Relaxed crystal structures

NdPt2B (P6222), relaxed in PBE:
{"group": "P6_222", "cell": {"a": 5.472, "c": 8.045}, "sites": [["Nd", "3c", 0.5, 0, 0], ["Pt", "6i", 0.1541, 0.3082, 0], ["B", "3d", 0.5, 0, 0.5]]}

NdOs4B4 (P42/n), relaxed in PBE:
{"group": "P4_2/n", "origin": 2, "cell": {"a": 7.621, "c": 4.005}, "sites": [["Nd", "2b", 0.25, 0.25, 0.75], ["Os", "8g", 0.6041, 0.1436, 0.1376], ["B", "8g", 0.5855, 0.0311, 0.639]]}

PtB (P63/mmc), relaxed in PBE:
{"group": "P6_3/mmc", "cell": {"a": 3.754, "c": 3.656}, "sites": [["Pt", "2c", "1/3", "2/3", 0.25], ["B", "2a", 0, 0, 0]]}

PtB (P-6m2), relaxed in PBE:
{"group": "P-6m2", "cell": {"a": 3.219, "c": 2.628}, "sites": [["Pt", "1a", 0, 0, 0], ["B", "1d", "1/3", "2/3", 0.5]]}

NdCr2B6 (Immm), relaxed in PBE:
{"group": "Immm", "cell": {"a": 3.105, "b": 6.572, "c": 8.341}, "sites": [["Nd", "2a", 0, 0, 0], ["Cr", "4j", 0.5, 0, 0.3459], ["B", "8l", 0, 0.235, 0.3022], ["B", "4h", 0, 0.1381, 0.5]]}

Re3PtB5 (P3m1), relaxed in PBE:
{"group": "P3m1", "cell": {"a": 2.919, "c": 12.596}, "sites": [["Re", "1a", 0, 0, 0], ["B", "1b", "1/3", "2/3", 0.1153], ["B", "1a", 0, 0, 0.1714], ["Re", "1b", "1/3", "2/3", 0.2932], ["B", "1a", 0, 0, 0.4143], ["B", "1b", "1/3", "2/3", 0.4705], ["Re", "1a", 0, 0, 0.5888], ["B", "1b", "1/3", "2/3", 0.7048], ["Pt", "1c", "2/3", "1/3", 0.8118]]}

RePtB2 (R-3m), relaxed in PBE:
{"group": "R-3m", "cell": {"a": 3.029, "c": 33.575}, "sites": [["Re", "6c", 0, 0, 0.7209], ["Pt", "6c", 0, 0, 0.1312], ["B", "6c", 0, 0, 0.3439], ["B", "6c", 0, 0, 0.4295]]}

Mo2PtB2 (Immm), relaxed in PBE:
{"group": "Immm", "cell": {"a": 7.465, "b": 4.78, "c": 3.251}, "sites": [["Mo", "4f", 0.1917, 0.5, 0], ["Pt", "2a", 0, 0, 0], ["B", "4h", 0, 0.3165, 0.5]]}

Mo5PtB2 (I4/mcm), relaxed in PBE:
{"group": "I4/mcm", "cell": {"a": 6.221, "c": 11.031}, "sites": [["Mo", "4c", 0, 0, 0], ["Mo", "16l", 0.1524, 0.6524, 0.1353], ["Pt", "4a", 0, 0, 0.25], ["B", "8h", 0.3599, 0.8599, 0]]}

Mo4PtB4 (P-4m2), relaxed in PBE:
{"group": "P-4m2", "cell": {"a": 3.139, "c": 10.085}, "sites": [["Pt", "1a", 0, 0, 0], ["Mo", "2f", 0.5, 0.5, 0.1729], ["Mo", "2g", 0, 0.5, 0.5872], ["B", "2e", 0, 0, 0.2396], ["B", "2g", 0, 0.5, 0.3393]]}

Mo4PtB4 (P2221), relaxed in PBE:
{"group": "P222_1", "cell": {"a": 4.458, "b": 10.057, "c": 4.432}, "sites": [["Pt", "2a", 0.7897, 0, 0], ["Mo", "4e", 0.2701, 0.1714, 0.0042], ["Mo", "2c", 0, 0.5888, 0.25], ["Mo", "2d", 0.5, 0.4137, 0.25], ["B", "4e", 0.7577, 0.2397, -0.0016], ["B", "2c", 0, 0.3365, 0.25], ["B", "2d", 0.5, 0.6589, 0.25]]}
